Relaxed surfaces of LiCsSn2 (P63/mmc)

Miller indices refer to the conventional cell with roughly a = 9.4 Å, c = 31.0 Å. A slab's termination, or an adsorbate's site, needn't be the most stable one. Unless it was free, the lattice is the bulk crystal's, which may come from another functional.

A (11-24) slab (48 Cs, 48 Li and 96 Sn atoms), relaxed in r2SCAN+rVV10 with the first 88 atoms held:
192
Lattice="16.3101 0 0 0 36.2627 0 0 0 28.6402" pbc="T T F"
Sn 12.73 6.894 12.214
Sn 15.448 15.958 12.214
Sn 3.58 25.025 12.214
Sn 0.862 34.09 12.214
Cs 5.637 4.175 12.308
Li 13.592 4.175 12.308
Li 6.795 8.71 12.307
Li 14.95 8.708 12.311
Li 0 13.241 12.308
Cs 8.155 13.241 12.308
Li 1.36 17.774 12.306
Li 9.515 17.772 12.31
Li 2.718 22.306 12.308
Cs 10.673 22.306 12.308
Li 1.36 26.839 12.311
Li 9.515 26.841 12.307
Li 0 31.372 12.308
Cs 8.155 31.372 12.308
Li 6.795 35.903 12.31
Li 14.95 35.905 12.306
Sn 12.73 1.457 12.403
Sn 0.862 10.523 12.403
Sn 3.58 19.588 12.403
Sn 15.448 28.655 12.403
Sn 15.315 6.118 13.489
Sn 1.723 15.183 13.489
Sn 0.995 24.25 13.489
Sn 14.587 33.315 13.489
Sn 4.575 0.562 13.875
Sn 8.155 6.782 13.893
Sn 9.017 9.628 13.876
Sn 10.873 15.83 13.882
Sn 11.735 18.693 13.875
Sn 8.155 24.913 13.893
Sn 7.293 27.759 13.876
Sn 5.437 33.961 13.882
Cs 9.414 3.043 14.172
Cs 6.896 21.174 14.172
Cs 2.718 7.45 14.299
Li 10.876 7.486 14.321
Cs 4.078 12.018 14.32
Cs 12.233 12.018 14.32
Li 13.589 16.55 14.319
Cs 5.437 16.587 14.342
Li 5.434 25.618 14.321
Cs 13.592 25.581 14.299
Cs 4.078 30.15 14.32
Cs 12.233 30.15 14.32
Li 2.721 34.681 14.319
Cs 10.873 34.718 14.342
Cs 1.259 2.862 14.468
Cs 15.051 20.994 14.468
Sn 0 17.255 14.748
Sn 0 35.386 14.748
Sn 12.73 5.343 14.765
Sn 13.592 8.207 14.758
Sn 15.448 14.408 14.764
Sn 3.58 23.475 14.765
Sn 2.718 26.338 14.758
Sn 0.862 32.54 14.764
Sn 6.432 8.853 15.151
Sn 9.15 17.918 15.151
Sn 9.878 26.984 15.151
Sn 7.16 36.049 15.151
Sn 4.575 4.448 16.237
Sn 7.293 13.513 16.237
Sn 11.735 22.58 16.237
Sn 9.017 31.645 16.237
Li 5.437 1.73 16.332
Cs 13.792 1.73 16.332
Li 6.795 6.263 16.334
Li 14.95 6.265 16.331
Cs 0 10.796 16.332
Li 8.155 10.796 16.332
Li 1.36 15.326 16.333
Li 9.515 15.328 16.329
Cs 2.518 19.861 16.332
Li 10.873 19.861 16.332
Li 1.36 24.396 16.331
Li 9.515 24.394 16.334
Cs 0 28.927 16.332
Li 8.155 28.927 16.332
Li 6.795 33.46 16.329
Li 14.95 33.458 16.333
Sn 9.017 8.078 16.427
Sn 11.735 17.143 16.426
Sn 7.293 26.209 16.427
Sn 4.575 35.274 16.426
Li 10.607 25.129 7.933
Sn 8.784 0.516 8.047
Li 6.583 10.606 7.955
Li 8.325 16.096 8.012
Sn 7.585 18.699 8.043
Sn 11.736 27.62 8.029
Li 7.996 34.199 7.981
Sn 4.487 8.902 8.149
Li 9.528 29.202 8.076
Li 14.742 1.998 8.323
Li 1.667 19.939 8.285
Cs 13.819 6.535 8.681
Sn 7.149 8.295 9.396
Sn 10.098 17.759 9.388
Sn 8.981 26.835 9.377
Sn 6.257 35.859 9.383
Cs 0.553 23.923 9.566
Sn 16.127 9.345 9.787
Sn 0.565 12.119 9.78
Sn 3.618 21.103 9.845
Sn 0.259 27.545 9.769
Sn 15.712 30.291 9.803
Sn 13.603 0.123 9.887
Sn 12.655 2.981 9.853
Sn 2.813 18.173 9.938
Cs 3.601 14.403 9.978
Cs 12.757 32.658 9.954
Li 10.819 0.736 10.091
Li 2.656 10.071 10.118
Li 5.547 18.975 10.097
Li 13.776 28.118 10.117
Cs 1.317 6.014 10.305
Cs 9.477 5.197 10.409
Cs 12.535 14.627 10.384
Cs 6.655 23.403 10.385
Cs 5.181 27.746 10.408
Cs 3.801 32.771 10.401
Cs 2.63 0.672 10.534
Sn 5.514 10.625 10.545
Sn 7.423 16.845 10.547
Cs 13.7 18.823 10.548
Sn 11.634 25.981 10.508
Sn 8.912 34.888 10.539
Cs 10.779 9.63 10.553
Sn 8.321 19.709 10.643
Sn 10.857 28.824 10.613
Sn 8.058 1.504 10.653
Sn 4.636 7.79 10.804
Sn 15.331 2.293 11.086
Sn 0.999 20.316 11.067
Sn 14.464 11.282 11.221
Sn 1.808 29.49 11.279
Sn 9.945 12.711 17.523
Sn 6.414 30.773 17.496
Sn 7.192 3.756 17.601
Sn 9.087 21.776 17.561
Sn 3.504 16.283 17.849
Sn 15.46 25.43 17.795
Sn 0.773 7.235 17.895
Sn 16.106 4.341 18.032
Cs 4.121 27.614 18.033
Cs 11.043 5.163 18.083
Cs 12.198 9.435 18.073
Sn 2.591 13.459 18.138
Cs 13.772 14.437 18.109
Sn 0.182 22.582 18.117
Cs 5.131 23.365 18.14
Sn 13.661 31.499 18.056
Cs 2.922 32.544 18.207
Sn 12.896 34.354 18.174
Cs 1.43 0.703 18.275
Cs 15.05 18.946 18.276
Cs 6.811 18.069 18.363
Li 2.5 5.03 18.48
Cs 3.959 9.627 18.525
Li 5.421 14.047 18.471
Li 13.756 23.237 18.466
Cs 12.277 27.613 18.511
Li 10.784 32.291 18.461
Sn 5.255 5.861 18.718
Sn 4.531 2.94 18.788
Sn 7.391 11.955 18.822
Sn 11.794 21.06 18.79
Sn 10.937 23.912 18.764
Sn 8.988 30.048 18.789
Sn 8.275 14.69 18.874
Sn 7.991 32.752 18.906
Cs 7.645 0.128 19.066
Sn 14.508 6.551 19.218
Sn 1.689 24.889 19.222
Sn 1.009 15.811 19.276
Sn 15.521 33.472 19.301
Cs 7.845 8.433 19.961
Cs 10.633 17.494 19.961
Cs 8.414 26.573 19.999
Li 6.488 4.052 20.331
Li 9.678 22.011 20.277
Sn 0.651 5.785 20.52
Sn 3.666 15.17 20.513
Sn 15.53 24.126 20.502
Li 14.981 31.081 20.607
Sn 12.766 32.678 20.637
Li 1.547 13.488 20.738
Li 13.897 35.17 20.764

A (10-11) slab (64 Cs, 64 Li and 128 Sn atoms), relaxed in r2SCAN+rVV10 with the first 118 atoms held:
256
Lattice="9.4166 0 0 0 64.0874 0 0 0 32.1615" pbc="T T F"
Cs 0 12.909 12.46
Li 4.708 12.909 12.46
Cs 2.354 28.931 12.46
Cs 7.062 28.931 12.46
Li 0 44.952 12.46
Cs 4.708 44.952 12.46
Cs 2.354 60.974 12.46
Cs 7.062 60.974 12.46
Li 2.352 8.818 12.79
Li 7.065 8.818 12.79
Li 2.356 40.861 12.79
Li 7.06 40.861 12.79
Cs 4.708 4.776 12.923
Sn 0 18.455 12.89
Cs 0 36.82 12.923
Sn 4.708 50.499 12.89
Sn 0 25.655 13.003
Sn 4.708 57.699 13.003
Li 0 4.725 13.117
Li 4.708 36.769 13.117
Sn 1.492 2.306 13.372
Sn 7.924 2.306 13.372
Sn 3.216 34.35 13.372
Sn 6.201 34.35 13.372
Sn 4.708 10.272 13.548
Sn 0 42.316 13.548
Sn 4.708 17.451 13.655
Sn 0 49.495 13.655
Sn 3.216 14.888 13.872
Sn 6.201 14.888 13.872
Sn 1.492 46.931 13.872
Sn 7.924 46.931 13.872
Sn 0 22.853 14.048
Sn 4.708 54.897 14.048
Li 2.352 24.494 14.102
Li 7.065 24.494 14.102
Li 2.356 56.538 14.102
Li 7.06 56.538 14.102
Sn 4.708 26.133 14.158
Sn 0 58.177 14.158
Sn 0 9.287 14.318
Sn 4.708 41.331 14.318
Sn 1.492 6.705 14.529
Sn 7.924 6.705 14.529
Sn 3.216 38.748 14.529
Sn 6.201 38.748 14.529
Li 0 0.286 14.757
Cs 4.708 0.327 14.771
Li 4.708 32.33 14.757
Cs 0 32.371 14.771
Sn 4.708 23.351 15.208
Sn 0 55.394 15.208
Cs 2.528 20.08 15.649
Cs 6.889 20.08 15.649
Cs 2.181 52.124 15.649
Cs 7.236 52.124 15.649
Cs 0 16.003 16.085
Li 4.708 15.961 16.077
Sn 3.216 30.31 16.148
Sn 6.201 30.31 16.148
Li 0 48.005 16.077
Cs 4.708 48.047 16.085
Sn 1.492 62.354 16.148
Sn 7.924 62.354 16.148
Cs 2.354 11.871 16.403
Cs 7.062 11.871 16.403
Cs 0 27.893 16.403
Li 4.708 27.893 16.403
Cs 2.354 43.915 16.403
Cs 7.062 43.915 16.403
Li 0 59.937 16.403
Cs 4.708 59.937 16.403
Cs 4.708 7.739 16.721
Li 0 7.781 16.73
Sn 3.216 25.475 16.658
Sn 6.201 25.475 16.658
Cs 0 39.783 16.721
Li 4.708 39.825 16.73
Sn 1.492 57.519 16.658
Sn 7.924 57.519 16.658
Cs 2.181 3.662 17.157
Cs 7.236 3.662 17.157
Cs 2.528 35.705 17.157
Cs 6.889 35.705 17.157
Sn 0 0.391 17.598
Sn 4.708 32.435 17.598
Cs 0 23.415 18.035
Li 4.708 23.456 18.049
Li 0 55.499 18.049
Cs 4.708 55.459 18.035
Sn 3.216 17.037 18.277
Sn 6.201 17.037 18.277
Sn 1.492 49.081 18.277
Sn 7.924 49.081 18.277
Sn 4.708 14.455 18.488
Sn 0 46.499 18.488
Sn 4.708 29.653 18.648
Sn 0 61.696 18.648
Li 2.352 31.292 18.704
Li 7.065 31.292 18.704
Li 2.356 63.335 18.704
Li 7.06 63.335 18.704
Sn 4.708 0.889 18.758
Sn 0 32.933 18.758
Sn 1.492 8.854 18.934
Sn 7.924 8.854 18.934
Sn 3.216 40.898 18.934
Sn 6.201 40.898 18.934
Sn 0 6.291 19.151
Sn 4.708 38.335 19.151
Sn 0 13.47 19.258
Sn 4.708 45.514 19.258
Sn 3.216 21.436 19.434
Sn 6.201 21.436 19.434
Sn 1.492 53.479 19.434
Sn 7.924 53.479 19.434
Li 4.708 19.017 19.689
Li 0 51.061 19.689
Sn 3.248 0.73 8.145
Sn 6.169 0.73 8.145
Li 0 30.276 8.135
Sn 1.459 32.763 8.146
Sn 7.958 32.763 8.146
Li 4.708 62.331 8.114
Li 0 18.304 8.323
Cs 4.708 30.663 8.267
Cs 0 62.711 8.263
Cs 0 50.369 8.668
Li 4.708 10.046 8.805
Cs 2.493 14.23 8.843
Cs 6.924 14.23 8.843
Li 0 42.075 8.809
Sn 1.321 27.784 8.867
Sn 8.096 27.784 8.867
Cs 2.296 46.154 8.891
Cs 7.121 46.154 8.891
Sn 3.388 59.844 8.858
Sn 6.029 59.844 8.858
Cs 0 9.685 9.174
Cs 4.708 41.704 9.175
Cs 2.321 5.366 9.404
Cs 7.096 5.366 9.404
Cs 2.386 37.405 9.408
Cs 7.031 37.405 9.408
Sn 4.708 2.561 9.889
Sn 0 34.598 9.888
Li 0 25.521 10.064
Cs 4.708 25.536 10.101
Cs 0 57.598 10.108
Li 4.708 57.591 10.087
Sn 3.264 51.116 10.308
Sn 6.153 51.116 10.308
Sn 1.526 19.105 10.433
Sn 7.89 19.105 10.433
Sn 0 16.519 10.58
Sn 0 31.699 10.609
Sn 4.708 48.558 10.578
Sn 4.708 63.742 10.6
Li 2.385 1.228 10.852
Li 7.031 1.228 10.852
Sn 0 2.83 10.864
Li 2.325 33.27 10.851
Li 7.092 33.27 10.851
Sn 4.708 34.871 10.864
Sn 3.21 10.97 11.026
Sn 6.207 10.97 11.026
Sn 1.498 42.997 11.031
Sn 7.919 42.997 11.031
Sn 4.708 8.39 11.149
Sn 0 40.418 11.157
Sn 4.708 15.6 11.409
Sn 0 47.615 11.406
Sn 1.489 23.543 11.531
Sn 7.928 23.543 11.531
Sn 3.225 55.58 11.525
Sn 6.191 55.58 11.525
Li 0 21.144 11.731
Cs 4.708 21.066 11.723
Li 4.708 53.138 11.738
Cs 0 53.211 11.933
Sn 0 0.114 11.989
Sn 0 7.337 12.03
Sn 4.708 32.156 11.99
Sn 4.708 39.379 12.031
Li 2.392 49.072 12.149
Li 7.024 49.072 12.149
Li 2.34 16.987 12.155
Li 7.077 16.987 12.155
Cs 0 18.872 19.579
Cs 4.708 51 19.702
Sn 4.708 5.324 19.829
Sn 0 37.327 19.822
Sn 0 30.101 19.86
Sn 4.708 62.153 19.878
Li 2.316 14.905 20.009
Li 7.1 14.905 20.009
Li 2.369 46.996 20.001
Li 7.047 46.996 20.001
Cs 2.431 26.836 20.186
Cs 6.985 26.836 20.186
Cs 2.275 58.844 20.201
Cs 7.141 58.844 20.201
Li 0 10.835 20.412
Li 4.708 42.827 20.451
Cs 4.708 10.59 20.618
Li 2.302 38.821 20.645
Li 7.115 38.821 20.645
Li 2.39 6.779 20.662
Li 7.027 6.779 20.662
Sn 4.708 16.363 20.747
Sn 4.708 23.657 20.799
Sn 0 48.375 20.754
Cs 0 42.753 20.935
Sn 0 55.667 20.852
Li 4.708 2.766 20.976
Li 0 34.783 20.986
Sn 3.217 0.361 21.247
Sn 6.2 0.361 21.247
Cs 0 3.062 21.247
Sn 1.491 32.385 21.246
Sn 7.926 32.385 21.246
Cs 4.708 35.087 21.219
Sn 0 8.183 21.466
Sn 4.708 40.195 21.467
Sn 0 15.418 21.581
Sn 4.708 47.459 21.566
Sn 3.181 44.885 21.705
Sn 6.235 44.885 21.705
Sn 1.444 12.863 21.839
Sn 7.973 12.863 21.839
Sn 4.708 20.937 21.962
Sn 0 52.922 21.956
Li 2.478 22.689 22.066
Li 6.939 22.689 22.066
Sn 0 24.125 22.128
Li 2.256 54.604 22.054
Li 7.16 54.604 22.054
Sn 4.708 56.053 22.131
Cs 0 62.849 22.243
Sn 4.708 7.179 22.289
Cs 4.708 30.799 22.252
Sn 0 39.188 22.296
Sn 3.223 4.689 22.396
Sn 6.194 4.689 22.396
Sn 1.493 36.71 22.38
Sn 7.923 36.71 22.38
Sn 0 21.51 22.504
Li 0 30.515 22.622
Li 4.708 62.592 22.638
Sn 4.708 53.514 22.854
Cs 2.253 18.247 23.018
Cs 7.163 18.247 23.018
Cs 2.378 50.155 23.125
Cs 7.038 50.155 23.125
Cs 4.708 13.685 23.509
Li 4.708 45.648 23.828

A (10-11) slab (64 Cs, 64 Li and 128 Sn atoms), relaxed in r2SCAN+rVV10 with the first 118 atoms held:
256
Lattice="9.4166 0 0 0 64.0874 0 0 0 32.1615" pbc="T T F"
Cs 0 12.909 12.46
Li 4.708 12.909 12.46
Cs 2.354 28.931 12.46
Cs 7.062 28.931 12.46
Li 0 44.952 12.46
Cs 4.708 44.952 12.46
Cs 2.354 60.974 12.46
Cs 7.062 60.974 12.46
Li 2.352 8.818 12.79
Li 7.065 8.818 12.79
Li 2.356 40.861 12.79
Li 7.06 40.861 12.79
Cs 4.708 4.776 12.923
Sn 0 18.455 12.89
Cs 0 36.82 12.923
Sn 4.708 50.499 12.89
Sn 0 25.655 13.003
Sn 4.708 57.699 13.003
Li 0 4.725 13.117
Li 4.708 36.769 13.117
Sn 1.492 2.306 13.372
Sn 7.924 2.306 13.372
Sn 3.216 34.35 13.372
Sn 6.201 34.35 13.372
Sn 4.708 10.272 13.548
Sn 0 42.316 13.548
Sn 4.708 17.451 13.655
Sn 0 49.495 13.655
Sn 3.216 14.888 13.872
Sn 6.201 14.888 13.872
Sn 1.492 46.931 13.872
Sn 7.924 46.931 13.872
Sn 0 22.853 14.048
Sn 4.708 54.897 14.048
Li 2.352 24.494 14.102
Li 7.065 24.494 14.102
Li 2.356 56.538 14.102
Li 7.06 56.538 14.102
Sn 4.708 26.133 14.158
Sn 0 58.177 14.158
Sn 0 9.287 14.318
Sn 4.708 41.331 14.318
Sn 1.492 6.705 14.529
Sn 7.924 6.705 14.529
Sn 3.216 38.748 14.529
Sn 6.201 38.748 14.529
Li 0 0.286 14.757
Cs 4.708 0.327 14.771
Li 4.708 32.33 14.757
Cs 0 32.371 14.771
Sn 4.708 23.351 15.208
Sn 0 55.394 15.208
Cs 2.528 20.08 15.649
Cs 6.889 20.08 15.649
Cs 2.181 52.124 15.649
Cs 7.236 52.124 15.649
Cs 0 16.003 16.085
Li 4.708 15.961 16.077
Sn 3.216 30.31 16.148
Sn 6.201 30.31 16.148
Li 0 48.005 16.077
Cs 4.708 48.047 16.085
Sn 1.492 62.354 16.148
Sn 7.924 62.354 16.148
Cs 2.354 11.871 16.403
Cs 7.062 11.871 16.403
Cs 0 27.893 16.403
Li 4.708 27.893 16.403
Cs 2.354 43.915 16.403
Cs 7.062 43.915 16.403
Li 0 59.937 16.403
Cs 4.708 59.937 16.403
Cs 4.708 7.739 16.721
Li 0 7.781 16.73
Sn 3.216 25.475 16.658
Sn 6.201 25.475 16.658
Cs 0 39.783 16.721
Li 4.708 39.825 16.73
Sn 1.492 57.519 16.658
Sn 7.924 57.519 16.658
Cs 2.181 3.662 17.157
Cs 7.236 3.662 17.157
Cs 2.528 35.705 17.157
Cs 6.889 35.705 17.157
Sn 0 0.391 17.598
Sn 4.708 32.435 17.598
Cs 0 23.415 18.035
Li 4.708 23.456 18.049
Li 0 55.499 18.049
Cs 4.708 55.459 18.035
Sn 3.216 17.037 18.277
Sn 6.201 17.037 18.277
Sn 1.492 49.081 18.277
Sn 7.924 49.081 18.277
Sn 4.708 14.455 18.488
Sn 0 46.499 18.488
Sn 4.708 29.653 18.648
Sn 0 61.696 18.648
Li 2.352 31.292 18.704
Li 7.065 31.292 18.704
Li 2.356 63.335 18.704
Li 7.06 63.335 18.704
Sn 4.708 0.889 18.758
Sn 0 32.933 18.758
Sn 1.492 8.854 18.934
Sn 7.924 8.854 18.934
Sn 3.216 40.898 18.934
Sn 6.201 40.898 18.934
Sn 0 6.291 19.151
Sn 4.708 38.335 19.151
Sn 0 13.47 19.258
Sn 4.708 45.514 19.258
Sn 3.216 21.436 19.434
Sn 6.201 21.436 19.434
Sn 1.492 53.479 19.434
Sn 7.924 53.479 19.434
Li 4.708 19.017 19.689
Li 0 51.061 19.689
Sn 3.246 0.731 8.146
Sn 6.171 0.731 8.146
Li 0 30.278 8.121
Sn 1.462 32.764 8.148
Sn 7.955 32.764 8.148
Li 4.708 62.333 8.102
Li 0 18.303 8.323
Cs 4.708 30.66 8.267
Cs 0 62.71 8.264
Cs 0 50.368 8.666
Li 4.708 10.047 8.802
Cs 2.493 14.23 8.841
Cs 6.923 14.23 8.841
Li 0 42.076 8.805
Sn 1.321 27.791 8.867
Sn 8.096 27.791 8.867
Cs 2.294 46.153 8.888
Cs 7.122 46.153 8.888
Sn 3.387 59.849 8.857
Sn 6.029 59.849 8.857
Cs 0 9.691 9.173
Cs 4.708 41.709 9.173
Cs 2.322 5.372 9.408
Cs 7.095 5.372 9.408
Cs 2.385 37.413 9.411
Cs 7.032 37.413 9.411
Sn 4.708 2.56 9.886
Sn 0 34.599 9.885
Li 0 25.526 10.067
Cs 4.708 25.532 10.107
Cs 0 57.596 10.114
Li 4.708 57.594 10.088
Sn 3.263 51.113 10.308
Sn 6.153 51.113 10.308
Sn 1.527 19.102 10.433
Sn 7.89 19.102 10.433
Sn 0 16.518 10.581
Sn 0 31.693 10.603
Sn 4.708 48.557 10.578
Sn 4.708 63.736 10.594
Li 2.386 1.227 10.854
Li 7.03 1.227 10.854
Sn 0 2.829 10.863
Li 2.323 33.27 10.854
Li 7.093 33.27 10.854
Sn 4.708 34.871 10.863
Sn 3.21 10.968 11.026
Sn 6.206 10.968 11.026
Sn 1.497 42.995 11.031
Sn 7.919 42.995 11.031
Sn 4.708 8.389 11.149
Sn 0 40.418 11.157
Sn 4.708 15.6 11.408
Sn 0 47.615 11.406
Sn 1.489 23.543 11.531
Sn 7.927 23.543 11.531
Sn 3.225 55.58 11.525
Sn 6.192 55.58 11.525
Li 0 21.143 11.728
Cs 4.708 21.062 11.724
Li 4.708 53.138 11.735
Cs 0 53.209 11.934
Sn 0 0.113 11.989
Sn 0 7.339 12.03
Sn 4.708 32.156 11.99
Sn 4.708 39.38 12.031
Li 2.393 49.071 12.15
Li 7.024 49.071 12.15
Li 2.34 16.986 12.155
Li 7.077 16.986 12.155
Cs 0 18.917 19.639
Cs 4.708 51.006 19.706
Sn 4.708 5.345 19.83
Sn 0 37.35 19.822
Sn 0 30.103 19.864
Sn 4.708 62.155 19.88
Li 2.317 14.907 20.009
Li 7.1 14.907 20.009
Li 2.369 46.995 20
Li 7.048 46.995 20
Cs 2.432 26.824 20.195
Cs 6.985 26.824 20.195
Cs 2.276 58.842 20.205
Cs 7.141 58.842 20.205
Li 0 10.835 20.415
Li 4.708 42.826 20.451
Cs 4.708 10.598 20.606
Li 2.375 6.76 20.676
Li 7.041 6.76 20.676
Sn 4.708 16.363 20.747
Li 2.318 38.799 20.658
Li 7.099 38.799 20.658
Sn 4.708 23.645 20.82
Sn 0 48.375 20.755
Cs 0 42.764 20.926
Sn 0 55.666 20.852
Li 4.708 2.775 20.953
Li 0 34.793 20.961
Sn 3.219 0.369 21.25
Sn 6.198 0.369 21.25
Sn 1.489 32.393 21.249
Sn 7.927 32.393 21.249
Cs 4.708 35.104 21.237
Cs 0 3.077 21.259
Sn 0 8.176 21.465
Sn 4.708 40.189 21.467
Sn 0 15.42 21.578
Sn 4.708 47.46 21.565
Sn 3.182 44.885 21.707
Sn 6.234 44.885 21.707
Sn 1.443 12.864 21.84
Sn 7.973 12.864 21.84
Sn 4.708 20.917 21.96
Li 2.46 22.636 22.048
Li 6.956 22.636 22.048
Sn 0 52.92 21.955
Sn 0 24.088 22.118
Li 2.258 54.602 22.056
Li 7.159 54.602 22.056
Sn 4.708 56.049 22.121
Cs 4.708 30.806 22.249
Cs 0 62.856 22.242
Sn 4.708 7.188 22.256
Sn 0 39.199 22.256
Sn 3.241 4.674 22.42
Sn 6.176 4.674 22.42
Sn 1.473 36.695 22.405
Sn 7.944 36.695 22.405
Li 0 30.522 22.624
Li 4.708 62.597 22.638
Sn 0 21.51 22.697
Sn 4.708 53.512 22.859
Cs 2.265 18.228 23.054
Cs 7.152 18.228 23.054
Cs 2.378 50.157 23.127
Cs 7.038 50.157 23.127
Cs 4.708 13.678 23.508
Li 4.708 45.656 23.828

A (10-14) slab (32 Cs, 32 Li and 64 Sn atoms), relaxed in r2SCAN+rVV10 with the first 48 atoms held:
128
Lattice="9.4166 0 0 0 44.993 0 0 0 27.6135" pbc="T T F"
Li 2.356 1.681 11.934
Li 7.06 1.681 11.934
Li 2.352 12.931 11.936
Li 7.065 12.931 11.936
Li 4.708 29.803 11.934
Cs 0 29.658 12.072
Sn 4.708 0.116 12.259
Sn 1.492 10.219 12.304
Sn 7.924 10.219 12.304
Sn 4.708 3.048 12.843
Cs 0 34.413 12.84
Sn 3.216 36.89 12.752
Sn 6.201 36.89 12.752
Cs 2.181 6.249 12.94
Cs 7.236 6.249 12.94
Li 0 23.191 12.871
Cs 4.708 23.222 12.901
Li 4.708 34.441 12.873
Sn 3.216 31.994 12.99
Sn 6.201 31.994 12.99
Sn 4.708 13.769 13.346
Sn 0 12.527 13.482
Cs 0 16.584 13.807
Li 4.708 16.584 13.807
Cs 0 39.081 13.807
Li 4.708 39.081 13.807
Sn 0 20.642 14.131
Sn 4.708 19.399 14.268
Sn 3.216 1.174 14.624
Sn 6.201 1.174 14.624
Cs 4.708 9.946 14.713
Li 0 9.977 14.742
Cs 2.181 26.919 14.674
Cs 7.236 26.919 14.674
Li 4.708 43.72 14.74
Sn 4.708 30.12 14.77
Cs 0 43.748 14.773
Sn 3.216 41.271 14.861
Sn 6.201 41.271 14.861
Sn 1.492 22.949 15.309
Sn 7.924 22.949 15.309
Sn 4.708 33.052 15.355
Cs 0 3.51 15.541
Li 4.708 3.365 15.679
Li 2.352 20.237 15.677
Li 7.065 20.237 15.677
Li 2.356 31.487 15.679
Li 7.06 31.487 15.679
Li 0 22.715 8.103
Sn 4.708 26.889 8.323
Cs 4.708 0.201 8.426
Sn 0 25.374 8.627
Li 0 4.434 8.963
Sn 1.453 1.987 9.139
Sn 7.964 1.987 9.139
Sn 1.322 6.994 9.074
Sn 8.094 6.994 9.074
Cs 0 15.334 9.114
Cs 4.708 4.502 9.168
Li 4.708 16.001 9.244
Cs 2.57 32.795 9.244
Cs 6.846 32.795 9.244
Sn 0 36.178 9.219
Cs 4.708 9.658 9.603
Sn 3.186 28.938 9.715
Sn 6.231 28.938 9.715
Sn 0 38.767 9.75
Li 2.46 26.117 9.942
Li 6.956 26.117 9.942
Li 0 9.323 9.987
Li 2.452 37.434 9.954
Li 6.964 37.434 9.954
Sn 4.708 13.442 10.352
Sn 1.524 23.391 10.374
Sn 7.893 23.391 10.374
Sn 4.708 35.849 10.393
Sn 0 12.053 10.517
Sn 0 0.188 10.972
Sn 4.708 38.763 10.964
Cs 2.42 41.997 11.108
Cs 6.996 41.997 11.108
Cs 2.369 19.751 11.253
Cs 7.047 19.751 11.253
Sn 0 3.129 11.52
Sn 0 25.641 11.541
Sn 4.708 27.07 11.477
Sn 3.197 15.713 11.589
Sn 6.22 15.713 11.589
Sn 3.2 17.462 16.027
Sn 6.216 17.462 16.027
Sn 0 7.509 16.115
Sn 0 30.058 16.234
Sn 4.708 6.127 16.295
Cs 2.325 13.464 16.35
Cs 7.092 13.464 16.35
Sn 0 33.012 16.612
Cs 2.534 36.07 16.596
Cs 6.882 36.07 16.596
Sn 4.708 39.38 16.631
Sn 0 21.135 17.101
Sn 1.501 9.818 17.242
Sn 7.915 9.818 17.242
Sn 4.708 42.283 17.226
Sn 4.708 19.733 17.264
Li 0 23.91 17.601
Li 2.449 40.682 17.649
Li 6.967 40.682 17.649
Li 2.294 6.888 17.798
Li 7.122 6.888 17.798
Sn 3.185 4.096 17.904
Sn 6.232 4.096 17.904
Sn 0 39.281 17.933
Cs 4.708 23.552 17.992
Sn 0 41.894 18.345
Cs 2.552 0.286 18.359
Cs 6.864 0.286 18.359
Li 4.708 17.152 18.376
Cs 0 17.844 18.507
Sn 1.321 26.266 18.525
Sn 8.095 26.266 18.525
Sn 1.524 31.222 18.478
Sn 7.893 31.222 18.478
Cs 4.708 29.008 18.577
Li 0 28.823 18.89
Sn 0 8.14 19.121
Sn 4.708 6.032 19.392
Li 0 33.296 19.451
Cs 4.708 9.665 19.676
